Relaxed structures: Si0.59375Ge0.40625/Si0.46875Ge0.53125 on Si(001)

Each layer is strained to the substrate's lattice, and an alloy is one quasirandom cell.

A superlattice of the two layers (Ge46Si50), relaxed in r2SCAN:
96
Lattice="7.682 0 0 0 7.682 0 0 0 33.5863" pbc="T T T"
Si 3.85 3.84 0.714
Ge 3.842 7.679 0.732
Ge 0.003 0.005 0.761
Ge 7.675 3.834 0.755
Si 1.927 0.009 2.148
Si 1.955 3.832 2.105
Si 5.728 3.861 2.115
Si 5.759 7.661 2.146
Si 1.932 1.932 3.492
Ge 5.751 1.931 3.516
Si 5.771 5.748 3.493
Si 1.912 5.75 3.459
Si 0.016 5.726 4.834
Si 3.804 1.927 4.897
Si 0.036 1.954 4.868
Ge 3.827 5.757 4.881
Si 3.822 0.025 6.248
Si 0.04 3.85 6.242
Ge 0.017 7.672 6.217
Si 3.802 3.817 6.27
Ge 5.735 0.004 7.633
Ge 5.766 3.838 7.604
Ge 1.945 0 7.69
Si 1.917 3.841 7.66
Ge 5.783 1.931 9.078
Si 1.9 1.953 9.056
Si 1.952 5.728 9.05
Ge 5.725 5.751 9.072
Si 0.032 1.928 10.448
Ge 0.034 5.758 10.441
Ge 3.807 1.957 10.481
Si 3.803 5.726 10.474
Ge 0.017 0.028 11.867
Ge 0.015 3.816 11.877
Si 3.823 3.871 11.896
Ge 3.823 7.651 11.878
Si 5.744 3.862 13.233
Si 5.767 7.664 13.25
Si 1.914 0.003 13.296
Si 1.936 3.842 13.29
Si 1.926 1.92 14.65
Ge 5.754 1.929 14.63
Si 1.89 5.766 14.636
Si 5.792 5.756 14.604
Si 0.019 1.926 16.01
Si 3.82 1.921 16.019
Ge 3.851 5.765 15.986
Si 7.671 5.758 16.004
Ge 3.868 0.023 17.429
Ge 7.652 0.002 17.407
Ge 0.019 3.842 17.417
Ge 3.82 3.822 17.426
Si 1.921 3.846 18.834
Ge 1.918 7.676 18.842
Si 5.762 0.028 18.851
Ge 5.759 3.815 18.865
Si 5.745 1.891 20.256
Ge 1.938 1.953 20.251
Ge 1.942 5.728 20.269
Ge 5.74 5.796 20.261
Si 3.864 1.919 21.646
Ge 7.657 1.92 21.67
Si 3.844 5.762 21.687
Ge 7.68 5.761 21.708
Si 3.818 0.012 23.018
Si 3.873 3.828 23.018
Si 0.025 0.013 23.083
Si 7.651 3.827 23.082
Si 1.939 0.03 24.422
Ge 5.746 0.026 24.427
Ge 1.937 3.811 24.422
Si 5.745 3.813 24.428
Si 1.951 1.892 25.829
Si 5.733 1.947 25.829
Ge 5.731 5.73 25.831
Ge 1.952 5.793 25.831
Ge 0 1.918 27.203
Si 3.842 1.92 27.2
Si 3.845 5.761 27.25
Ge 7.679 5.763 27.26
Ge 3.879 0.013 28.621
Ge 3.813 3.828 28.621
Ge 7.643 0.017 28.696
Ge 0.029 3.824 28.689
Ge 1.945 0.007 30.069
Si 5.733 0.031 30.104
Si 1.943 3.83 30.075
Ge 5.741 3.808 30.087
Ge 1.965 1.946 31.506
Si 5.72 1.9 31.501
Ge 1.961 5.732 31.486
Ge 5.723 5.783 31.493
Si 3.87 1.939 32.927
Ge 7.654 1.918 32.878
Si 3.84 5.739 32.931
Ge 0.004 5.761 32.899
